Relaxed structures: RbLi2F3

Films of RbLi2F3 with (100) faces were cut to different thicknesses. Each has the bulk's composition, and bare surfaces. Indices refer to the conventional cell of the ordered crystal (Immm). On the tetragonal axes of the simpler crystal in which Li and Rb aren't told apart, (100) is of the type {100}. The in-plane lattice was held at the bulk's, and all atoms relaxed.

RbLi2F3 (Immm), relaxed in HSE06:
{"group": "Immm", "cell": {"a": 3.873, "b": 3.88, "c": 9.901}, "sites": [["F", "2c", 0, 0, 0.5], ["F", "4j", 0, 0.5, 0.2502], ["Li", "4i", 0, 0, 0.3083], ["Rb", "2a", 0, 0, 0]]}

RbLi2F3 (Immm), relaxed in r2SCAN+SOC:
{"group": "Immm", "cell": {"a": 3.857, "b": 3.858, "c": 9.775}, "sites": [["F", "2c", 0, 0, 0.5], ["F", "4j", 0, 0.5, 0.25], ["Li", "4i", 0, 0, 0.3076], ["Rb", "2a", 0, 0, 0]]}

The (100) surface of RbLi2F3 (Immm), 3.8 Å film, relaxed in HSE06:
12
Lattice="9.9013 0 0 0 3.8776 0 0 0 14.9202" pbc="T T F"
Rb 4.951 1.939 6.375
F 2.609 0 6.453
F 7.292 0 6.453
F 0 1.939 6.69
Li 1.785 1.939 6.68
Li 8.116 1.939 6.68
Li 3.166 0 8.241
F 4.951 0 8.23
Li 6.736 0 8.241
Rb 0 0 8.545
F 2.341 1.939 8.468
F 7.56 1.939 8.468

The (100) surface of RbLi2F3 (Immm), 3.8 Å film, relaxed in PBEsol:
12
Lattice="9.8334 0 0 0 3.8608 0 0 0 14.9202" pbc="T T F"
F 2.605 0 6.46
F 7.228 0 6.46
Rb 4.917 1.93 6.457
F 0 1.93 6.645
Li 1.791 1.93 6.65
Li 8.042 1.93 6.65
Li 3.126 0 8.27
F 4.917 0 8.275
Li 6.708 0 8.27
Rb 0 0 8.463
F 2.312 1.93 8.46
F 7.522 1.93 8.46

The (100) surface of RbLi2F3 (Immm), 3.8 Å film, relaxed in r2SCAN:
12
Lattice="9.7751 0 0 0 3.8606 0 0 0 14.9202" pbc="T T F"
Rb 4.888 1.93 6.427
F 2.578 0 6.464
F 7.197 0 6.464
F 0 1.93 6.645
Li 1.782 1.93 6.65
Li 7.993 1.93 6.65
Li 3.106 0 8.27
F 4.888 0 8.276
Li 6.669 0 8.27
Rb 0 0 8.493
F 2.309 1.93 8.456
F 7.466 1.93 8.456

The (100) surface of RbLi2F3 (Immm), 3.8 Å film, relaxed in r2SCAN+SOC:
12
Lattice="9.7752 0 0 0 3.8578 0 0 0 14.9202" pbc="T T F"
Rb 4.888 1.929 6.426
F 2.579 0 6.464
F 7.196 0 6.464
F 0 1.929 6.644
Li 1.782 1.929 6.65
Li 7.993 1.929 6.65
Li 3.106 0 8.27
F 4.888 0 8.276
Li 6.669 0 8.27
Rb 0 0 8.494
F 2.308 1.929 8.456
F 7.467 1.929 8.456

The (100) surface of RbLi2F3 (Immm), 5.8 Å film, relaxed in HSE06:
18
Lattice="9.9013 0 0 0 3.8776 0 0 0 16.8404" pbc="T T F"
Rb 4.951 1.939 6.42
F 2.664 0 6.486
F 7.237 0 6.486
F 0 1.939 6.533
Li 1.794 1.939 6.622
Li 8.108 1.939 6.622
Rb 0 0 8.42
Li 3.077 0 8.42
F 4.951 0 8.42
Li 6.824 0 8.42
F 2.437 1.939 8.42
F 7.465 1.939 8.42
Li 1.794 1.939 10.218
Li 8.108 1.939 10.218
F 0 1.939 10.308
F 2.664 0 10.354
F 7.237 0 10.354
Rb 4.951 1.939 10.42

The (100) surface of RbLi2F3 (Immm), 5.8 Å film, relaxed in PBEsol:
18
Lattice="9.8334 0 0 0 3.8608 0 0 0 16.8404" pbc="T T F"
F 2.656 0 6.486
F 7.178 0 6.486
Rb 4.917 1.93 6.466
F 0 1.93 6.554
Li 1.795 1.93 6.614
Li 8.038 1.93 6.614
Rb 0 0 8.42
Li 3.05 0 8.42
F 4.917 0 8.42
Li 6.784 0 8.42
F 2.443 1.93 8.42
F 7.391 1.93 8.42
Li 1.795 1.93 10.227
Li 8.038 1.93 10.227
F 0 1.93 10.286
F 2.656 0 10.355
F 7.178 0 10.355
Rb 4.917 1.93 10.375

The (100) surface of RbLi2F3 (Immm), 5.8 Å film, relaxed in r2SCAN:
18
Lattice="9.7751 0 0 0 3.8606 0 0 0 16.8404" pbc="T T F"
Rb 4.888 1.93 6.447
F 2.623 0 6.495
F 7.152 0 6.495
F 0 1.93 6.535
Li 1.787 1.93 6.614
Li 7.988 1.93 6.614
Rb 0 0 8.42
Li 3.027 0 8.42
F 4.888 0 8.42
Li 6.748 0 8.42
F 2.429 1.93 8.42
F 7.346 1.93 8.42
Li 1.787 1.93 10.226
Li 7.988 1.93 10.226
F 2.623 0 10.346
F 7.152 0 10.346
F 0 1.93 10.306
Rb 4.888 1.93 10.393

The (100) surface of RbLi2F3 (Immm), 5.8 Å film, relaxed in r2SCAN+SOC:
18
Lattice="9.7752 0 0 0 3.8578 0 0 0 16.8404" pbc="T T F"
Rb 4.888 1.929 6.446
F 2.624 0 6.494
F 7.151 0 6.494
F 0 1.929 6.533
Li 1.787 1.929 6.613
Li 7.988 1.929 6.613
Rb 0 0 8.42
Li 3.027 0 8.42
F 4.888 0 8.42
Li 6.748 0 8.42
F 2.428 1.929 8.42
F 7.348 1.929 8.42
Li 1.787 1.929 10.228
Li 7.988 1.929 10.228
F 2.624 0 10.347
F 7.151 0 10.347
F 0 1.929 10.307
Rb 4.888 1.929 10.394

The (100) surface of RbLi2F3 (Immm), 7.7 Å film, relaxed in HSE06:
24
Lattice="9.9013 0 0 0 3.8776 0 0 0 18.7605" pbc="T T F"
Rb 4.951 1.939 6.387
F 2.636 0 6.474
F 7.265 0 6.474
F 0 1.939 6.554
Li 1.794 1.939 6.632
Li 8.107 1.939 6.632
F 4.951 0 8.341
Rb 0 0 8.418
Li 3.067 0 8.375
Li 6.834 0 8.375
F 2.442 1.939 8.429
F 7.46 1.939 8.429
F 2.509 0 10.332
F 7.392 0 10.332
Rb 4.951 1.939 10.343
F 0 1.939 10.419
Li 1.884 1.939 10.385
Li 8.018 1.939 10.385
Li 3.157 0 12.128
Li 6.745 0 12.128
F 4.951 0 12.206
F 2.315 1.939 12.287
F 7.587 1.939 12.287
Rb 0 0 12.373

The (100) surface of RbLi2F3 (Immm), 7.7 Å film, relaxed in PBEsol:
24
Lattice="9.8334 0 0 0 3.8608 0 0 0 18.7605" pbc="T T F"
F 2.632 0 6.483
F 7.202 0 6.483
Rb 4.917 1.93 6.462
F 0 1.93 6.57
Li 1.798 1.93 6.625
Li 8.036 1.93 6.625
Rb 0 0 8.407
Li 3.041 0 8.392
F 4.917 0 8.376
Li 6.793 0 8.392
F 2.441 1.93 8.432
F 7.392 1.93 8.432
F 2.475 0 10.329
F 7.358 0 10.329
F 0 1.93 10.385
Li 1.876 1.93 10.368
Rb 4.917 1.93 10.354
Li 7.957 1.93 10.368
Li 3.119 0 12.136
Li 6.714 0 12.136
F 4.917 0 12.191
Rb 0 0 12.299
F 2.285 1.93 12.277
F 7.548 1.93 12.277

The (100) surface of RbLi2F3 (Immm), 7.7 Å film, relaxed in r2SCAN:
24
Lattice="9.7751 0 0 0 3.8606 0 0 0 18.7605" pbc="T T F"
Rb 4.888 1.93 6.433
F 2.601 0 6.491
F 7.175 0 6.491
F 0 1.93 6.546
Li 1.788 1.93 6.624
Li 7.987 1.93 6.624
Rb 0 0 8.407
Li 3.019 0 8.394
F 4.888 0 8.367
Li 6.756 0 8.394
F 2.425 1.93 8.433
F 7.35 1.93 8.433
F 2.462 0 10.328
F 7.313 0 10.328
F 0 1.93 10.394
Li 1.868 1.93 10.367
Rb 4.888 1.93 10.353
Li 7.907 1.93 10.367
Li 3.099 0 12.137
Li 6.676 0 12.137
F 4.888 0 12.215
Rb 0 0 12.328
F 2.287 1.93 12.27
F 7.488 1.93 12.27

The (100) surface of RbLi2F3 (Immm), 7.7 Å film, relaxed in r2SCAN+SOC:
24
Lattice="9.7752 0 0 0 3.8578 0 0 0 18.7605" pbc="T T F"
Rb 4.888 1.929 6.43
F 2.602 0 6.489
F 7.173 0 6.489
F 0 1.929 6.545
Li 1.788 1.929 6.622
Li 7.987 1.929 6.622
Rb 0 0 8.407
Li 3.019 0 8.393
F 4.888 0 8.366
Li 6.756 0 8.393
F 2.423 1.929 8.432
F 7.352 1.929 8.432
F 2.464 0 10.328
F 7.311 0 10.328
F 0 1.929 10.395
Li 1.868 1.929 10.367
Rb 4.888 1.929 10.354
Li 7.907 1.929 10.367
Li 3.099 0 12.138
Li 6.676 0 12.138
F 4.888 0 12.216
Rb 0 0 12.331
F 2.286 1.929 12.271
F 7.489 1.929 12.271

The (100) surface of RbLi2F3 (Immm), 9.6 Å film, relaxed in HSE06:
30
Lattice="9.9013 0 0 0 3.8776 0 0 0 20.6807" pbc="T T F"
Rb 4.951 1.939 6.391
F 2.638 0 6.47
F 7.263 0 6.47
F 0 1.939 6.529
Li 1.796 1.939 6.62
Li 8.105 1.939 6.62
Rb 0 0 8.388
Li 3.067 0 8.38
F 4.951 0 8.353
Li 6.834 0 8.38
F 2.457 1.939 8.418
F 7.444 1.939 8.418
F 2.518 0 10.34
F 7.383 0 10.34
F 0 1.939 10.34
Li 1.895 1.939 10.34
Rb 4.951 1.939 10.34
Li 8.007 1.939 10.34
Rb 0 0 12.293
Li 3.067 0 12.301
F 4.951 0 12.328
Li 6.834 0 12.301
F 2.457 1.939 12.263
F 7.444 1.939 12.263
Li 1.796 1.939 14.061
Li 8.105 1.939 14.061
F 2.638 0 14.211
F 7.263 0 14.211
F 0 1.939 14.152
Rb 4.951 1.939 14.29

The (100) surface of RbLi2F3 (Immm), 9.6 Å film, relaxed in PBEsol:
30
Lattice="9.8334 0 0 0 3.8608 0 0 0 20.6807" pbc="T T F"
F 2.634 0 6.484
F 7.199 0 6.484
Rb 4.917 1.93 6.463
F 0 1.93 6.562
Li 1.798 1.93 6.622
Li 8.035 1.93 6.622
Rb 0 0 8.402
Li 3.039 0 8.398
F 4.917 0 8.386
Li 6.794 0 8.398
F 2.455 1.93 8.428
F 7.378 1.93 8.428
F 2.487 0 10.34
F 7.346 0 10.34
F 0 1.93 10.34
Li 1.884 1.93 10.34
Rb 4.917 1.93 10.34
Li 7.949 1.93 10.34
Rb 0 0 12.279
Li 3.039 0 12.282
F 4.917 0 12.295
Li 6.794 0 12.282
F 2.455 1.93 12.253
F 7.378 1.93 12.253
F 0 1.93 14.118
Li 1.798 1.93 14.059
Li 8.035 1.93 14.059
F 2.634 0 14.197
F 7.199 0 14.197
Rb 4.917 1.93 14.217

The (100) surface of RbLi2F3 (Immm), 9.6 Å film, relaxed in r2SCAN:
30
Lattice="9.7751 0 0 0 3.8606 0 0 0 20.6807" pbc="T T F"
Rb 4.888 1.93 6.433
F 2.602 0 6.491
F 7.174 0 6.491
F 0 1.93 6.533
Li 1.789 1.93 6.619
Li 7.986 1.93 6.619
Rb 0 0 8.394
Li 3.018 0 8.398
F 4.888 0 8.373
Li 6.757 0 8.398
F 2.439 1.93 8.428
F 7.336 1.93 8.428
F 2.474 0 10.34
F 7.301 0 10.34
F 0 1.93 10.34
Li 1.876 1.93 10.34
Rb 4.888 1.93 10.34
Li 7.899 1.93 10.34
Rb 0 0 12.286
Li 3.018 0 12.282
F 4.888 0 12.308
Li 6.757 0 12.282
F 2.439 1.93 12.253
F 7.336 1.93 12.253
F 0 1.93 14.147
Li 1.789 1.93 14.061
Li 7.986 1.93 14.061
F 2.602 0 14.19
F 7.174 0 14.19
Rb 4.888 1.93 14.248

The (100) surface of RbLi2F3 (Immm), 9.6 Å film, relaxed in r2SCAN+SOC:
30
Lattice="9.7752 0 0 0 3.8578 0 0 0 20.6807" pbc="T T F"
Rb 4.888 1.929 6.43
F 2.603 0 6.488
F 7.172 0 6.488
F 0 1.929 6.531
Li 1.789 1.929 6.617
Li 7.986 1.929 6.617
Rb 0 0 8.393
Li 3.018 0 8.398
F 4.888 0 8.372
Li 6.757 0 8.398
F 2.437 1.929 8.427
F 7.339 1.929 8.427
F 2.476 0 10.34
F 7.299 0 10.34
F 0 1.929 10.34
Li 1.876 1.929 10.34
Rb 4.888 1.929 10.34
Li 7.899 1.929 10.34
Rb 0 0 12.288
Li 3.018 0 12.283
F 4.888 0 12.309
Li 6.757 0 12.283
F 2.437 1.929 12.254
F 7.339 1.929 12.254
Li 1.789 1.929 14.064
Li 7.986 1.929 14.064
F 2.603 0 14.192
F 7.172 0 14.192
F 0 1.929 14.15
Rb 4.888 1.929 14.251
